Relaxed structures: C2/m MnPS3(001) on 4H SiC(0001)A

1 cell of MnPS3(001) on 4 of SiC(0001)A, with [100] along [11-20]; the film is strained by +2.0% and +2.0% in the plane and −2.2% along its normal. The learned potential PET-MAD placed the film on the substrate, for up to three pairs of terminations. DFT then relaxed up to 6 Å on each side of the interface, with the rest of the substrate held and the rest of the film rigid, and the same atoms of each slab alone.

The interface (40 C, 6 Mn, 6 P, 18 S and 40 Si atoms), relaxed in r2SCAN+rVV10:
110
Lattice="6.1479 0 0 -3.074 5.3243 0 0 0 56" pbc="T T F"
Si 3.072 1.773 6.784
C 1.629 0.942 7.712
C 4.512 0.941 7.71
C 3.071 3.441 7.707
C -0.004 3.549 7.846
Si 3.071 5.324 8.056
Si -1.455 2.71 8.404
Si 1.448 2.712 8.403
Si -0.003 5.225 8.405
C 3.073 5.324 10.111
C 3.073 0.009 10.283
C 1.545 2.656 10.282
C 4.6 2.656 10.282
Si -0.001 1.761 10.848
Si -1.55 4.443 10.849
Si 1.548 4.443 10.849
Si 3.073 1.773 10.882
C 0 1.775 12.751
C 3.074 1.775 12.751
C -1.537 4.437 12.751
C 1.537 4.437 12.751
Si 0 0 13.374
Si 3.074 0 13.374
Si -1.537 2.662 13.374
Si 1.537 2.662 13.374
C 0 0 15.26
C 3.074 0 15.26
C -1.537 2.662 15.26
C 1.537 2.662 15.26
Si 1.537 0.887 15.891
Si 4.611 0.887 15.891
Si 0 3.549 15.891
Si 3.074 3.549 15.891
C 1.537 0.887 17.783
C 4.611 0.887 17.783
C 0 3.549 17.783
C 3.074 3.549 17.783
Si 0 0 18.406
Si 3.074 0 18.406
Si -1.537 2.662 18.406
Si 1.537 2.662 18.406
C 0 0 20.291
C 3.074 0 20.291
C -1.537 2.662 20.291
C 1.537 2.662 20.291
Si 0 1.775 20.922
Si 3.074 1.775 20.922
Si -1.537 4.437 20.922
Si 1.537 4.437 20.922
C 0 1.775 22.814
C 3.074 1.775 22.814
C -1.537 4.437 22.814
C 1.537 4.437 22.814
Si 0 0 23.437
Si 3.074 0 23.437
Si -1.537 2.662 23.437
Si 1.537 2.662 23.437
C 0 0 25.323
C 3.074 0 25.323
C -1.537 2.662 25.323
C 1.537 2.662 25.323
Si 1.537 0.887 25.954
Si 4.606 0.885 25.953
Si 0.004 3.547 25.954
Si 3.075 3.554 25.953
C 1.537 0.888 27.825
C 4.59 0.885 27.855
C 0.014 3.532 27.857
C 3.083 3.572 27.855
Si -1.537 2.663 28.437
Si -0.016 0.027 28.496
Si 1.569 2.663 28.493
Si -0.014 5.298 28.496
C 0.023 0.109 30.364
C 1.62 2.587 30.362
C -1.536 2.665 30.372
C -0.099 5.289 30.363
Si 3.114 1.688 30.849
Si -1.624 4.451 30.849
Si 0.054 1.851 30.852
S 3.521 1.099 33.11
S 0.373 2.493 33.108
S -2.334 4.397 33.11
P -1.529 2.665 33.894
Mn 1.539 4.443 34.703
Mn 1.546 0.887 35
S 5.662 0.732 36.163
P -1.527 2.664 36.154
S 2.424 2.728 36.163
S -0.38 4.534 36.173
S 1.54 0.951 39.429
S 4.537 2.681 39.437
S 1.54 4.411 39.429
P 2.536 2.681 39.938
Mn 5.613 0.902 41.011
Mn -0.535 4.46 41.011
P 2.542 2.681 42.084
S 3.538 0.951 42.592
S 0.541 2.681 42.584
S 3.538 4.411 42.592
S -0.487 0.951 45.783
S 2.51 2.681 45.79
S -0.487 4.411 45.783
P 0.509 2.681 46.291
Mn 3.586 0.902 47.364
Mn -2.562 4.46 47.364
P 0.515 2.681 48.437
S 1.511 0.951 48.945
S -1.486 2.681 48.937
S 1.511 4.411 48.945

The strained slab of C2/m MnPS3(001) alone (6 Mn, 6 P and 18 S atoms), relaxed in r2SCAN+rVV10:
30
Lattice="6.1479 0 0 -3.074 5.3243 0 0 0 30.24" pbc="T T F"
S 3.617 0.97 7.16
S 0.431 2.679 7.162
S -2.531 4.388 7.16
P -1.543 2.679 7.666
Mn 1.528 0.899 8.756
Mn 1.528 4.458 8.756
P -1.541 2.679 9.853
S 2.625 2.679 10.342
S -0.556 0.966 10.354
S -0.556 4.391 10.354
S 1.578 0.949 13.539
S 4.575 2.679 13.546
S 1.578 4.409 13.539
P 2.574 2.679 14.047
Mn -0.497 0.899 15.12
Mn -0.497 4.458 15.12
P 2.58 2.679 16.193
S 3.576 0.949 16.701
S 0.579 2.679 16.694
S 3.576 4.409 16.701
S -0.45 0.949 19.892
S 2.547 2.679 19.9
S -0.45 4.409 19.892
P 0.547 2.679 20.4
Mn 3.624 0.899 21.473
Mn -2.524 4.458 21.473
P 0.552 2.679 22.546
S -1.448 2.679 23.047
S 1.549 0.949 23.055
S 1.549 4.409 23.055

The interface (40 C, 6 Mn, 6 P, 18 S and 40 Si atoms), relaxed in r2SCAN+rVV10:
110
Lattice="6.1479 0 0 -3.074 5.3243 0 0 0 56" pbc="T T F"
C 1.532 0.915 6.969
C 0.015 3.538 6.98
C 3.045 3.537 6.975
Si 1.531 2.664 7.4
Si -1.545 2.845 7.475
Si -2.903 5.225 7.484
Si -0.171 5.233 7.477
C 3.09 0.01 9.385
C 6.129 0.01 9.386
C 4.609 2.639 9.385
C 1.536 2.662 9.391
Si 0.011 1.781 9.992
Si 3.061 1.78 9.992
Si -1.537 4.435 9.994
Si 1.536 4.423 9.991
C 0 1.775 11.888
C 3.074 1.775 11.888
C -1.537 4.437 11.888
C 1.537 4.437 11.888
Si 0 0 12.511
Si 3.074 0 12.511
Si -1.537 2.662 12.511
Si 1.537 2.662 12.511
C 0 0 14.397
C 3.074 0 14.397
C -1.537 2.662 14.397
C 1.537 2.662 14.397
Si 1.537 0.887 15.027
Si 4.611 0.887 15.027
Si 0 3.549 15.027
Si 3.074 3.549 15.027
C 1.537 0.887 16.919
C 4.611 0.887 16.919
C 0 3.549 16.919
C 3.074 3.549 16.919
Si 0 0 17.542
Si 3.074 0 17.542
Si -1.537 2.662 17.542
Si 1.537 2.662 17.542
C 0 0 19.428
C 3.074 0 19.428
C -1.537 2.662 19.428
C 1.537 2.662 19.428
Si 0 1.775 20.059
Si 3.074 1.775 20.059
Si -1.537 4.437 20.059
Si 1.537 4.437 20.059
C 0 1.775 21.951
C 3.074 1.775 21.951
C -1.537 4.437 21.951
C 1.537 4.437 21.951
Si 0 0 22.574
Si 3.074 0 22.574
Si -1.537 2.662 22.574
Si 1.537 2.662 22.574
C 0 0 24.459
C 3.074 0 24.459
C -1.537 2.662 24.459
C 1.537 2.662 24.459
Si 1.537 0.887 25.09
Si 4.611 0.887 25.09
Si 0 3.549 25.09
Si 3.074 3.549 25.09
C 1.531 0.876 26.981
C 4.617 0.889 27.006
C 0.015 3.561 26.98
C 3.098 3.575 26.977
Si 1.569 2.66 27.538
Si 3.07 0.011 27.622
Si -1.52 2.674 27.598
Si -0.001 0.012 27.688
C 1.616 2.652 29.352
C 3.061 0.029 29.54
C -1.502 2.678 29.474
C -0.014 0.027 29.7
Si 3.116 1.816 30.029
Si 0.091 1.935 30.184
Si 1.45 4.34 30.162
Si -1.512 4.401 30.218
C 0.528 3.31 31.476
S 3.2 2.034 32.285
P -2.077 3.983 32.568
S 5.85 0.279 32.947
S 0.08 3.595 33.046
Mn 4.069 0.018 34.688
Mn 0.742 1.744 34.723
P 3.907 3.539 35.136
S -1.208 5.22 35.871
S 2.009 3.526 35.993
S 4.845 1.912 36.057
S 4.101 0.028 39.203
S 1.027 1.893 39.203
S 4.024 3.623 39.211
P 2.024 3.623 39.712
Mn 2.026 0.078 40.785
Mn -1.048 1.843 40.785
P 2.029 3.623 41.858
S 6.099 0.028 42.366
S 3.026 1.893 42.366
S 0.029 3.623 42.358
S 2.074 0.028 45.556
S -1 1.893 45.556
S 1.997 3.623 45.564
P -0.004 3.623 46.065
Mn -0.001 0.078 47.138
Mn 3.073 1.843 47.138
P 0.002 3.623 48.211
S 4.072 0.028 48.719
S 0.998 1.893 48.719
S -1.999 3.623 48.711

The interface (40 C, 6 Mn, 6 P, 18 S and 40 Si atoms), relaxed in r2SCAN+rVV10:
110
Lattice="6.1479 0 0 -3.074 5.3243 0 0 0 56" pbc="T T F"
C 0.018 0.01 6.971
C 3.049 0.013 6.976
C 1.536 2.64 6.979
Si 1.532 0.888 7.408
Si 4.608 0.702 7.48
Si 0.149 3.639 7.477
Si 2.921 3.638 7.476
C 1.536 0.887 9.395
C 4.61 0.903 9.389
C -0.016 3.542 9.389
C 3.088 3.54 9.389
Si 0.014 0.008 9.973
Si 3.058 0.009 9.975
Si 1.536 2.645 9.974
Si 4.611 2.661 9.983
C 0 0 11.873
C 3.074 0 11.873
C -1.537 2.662 11.873
C 1.537 2.662 11.873
Si 0 1.775 12.504
Si 3.074 1.775 12.504
Si -1.537 4.437 12.504
Si 1.537 4.437 12.504
C 0 1.775 14.396
C 3.074 1.775 14.396
C -1.537 4.437 14.396
C 1.537 4.437 14.396
Si 0 0 15.019
Si 3.074 0 15.019
Si -1.537 2.662 15.019
Si 1.537 2.662 15.019
C 0 0 16.904
C 3.074 0 16.904
C -1.537 2.662 16.904
C 1.537 2.662 16.904
Si 1.537 0.887 17.535
Si 4.611 0.887 17.535
Si 0 3.549 17.535
Si 3.074 3.549 17.535
C 1.537 0.887 19.427
C 4.611 0.887 19.427
C 0 3.549 19.427
C 3.074 3.549 19.427
Si 0 0 20.05
Si 3.074 0 20.05
Si -1.537 2.662 20.05
Si 1.537 2.662 20.05
C 0 0 21.936
C 3.074 0 21.936
C -1.537 2.662 21.936
C 1.537 2.662 21.936
Si 0 1.775 22.567
Si 3.074 1.775 22.567
Si -1.537 4.437 22.567
Si 1.537 4.437 22.567
C 0 1.775 24.459
C 3.074 1.775 24.459
C -1.537 4.437 24.459
C 1.537 4.437 24.459
Si 0 0 25.082
Si 3.074 0 25.082
Si -1.537 2.662 25.082
Si 1.537 2.662 25.082
C 0.026 5.322 26.94
C -1.543 2.678 26.995
C 1.543 2.679 26.984
C -3.065 5.322 26.972
Si 1.567 0.885 27.534
Si 4.627 0.896 27.588
Si -0.003 3.563 27.61
Si 3.071 3.564 27.681
C 1.615 0.873 29.354
C 4.644 0.896 29.472
C -0.015 3.577 29.538
C 3.054 3.577 29.702
Si 3.115 0.037 30.03
Si 0.087 0.16 30.184
Si 1.444 2.562 30.16
Si 4.631 2.624 30.213
C 0.52 1.536 31.476
S 3.191 0.259 32.282
P 4.062 2.209 32.563
S 2.765 3.831 32.942
S 0.072 1.819 33.046
Mn 0.98 3.572 34.677
Mn -2.35 5.293 34.72
P 3.891 1.767 35.129
S -1.223 3.446 35.864
S 1.994 1.755 35.984
S 4.827 0.138 36.05
S 1.013 0.123 39.192
S 4.01 1.853 39.2
S 1.013 3.583 39.192
P 2.009 1.853 39.7
Mn 5.086 0.074 40.773
Mn -1.062 3.633 40.773
P 2.015 1.853 41.846
S 0.014 1.853 42.347
S 3.011 0.123 42.355
S 3.011 3.583 42.355
S 5.133 0.123 45.545
S -1.015 3.583 45.545
S 1.982 1.853 45.553
P -0.018 1.853 46.054
Mn 3.059 0.074 47.127
Mn 3.059 3.633 47.127
P -0.013 1.853 48.2
S 0.984 0.123 48.708
S 4.135 1.853 48.7
S 0.984 3.583 48.708
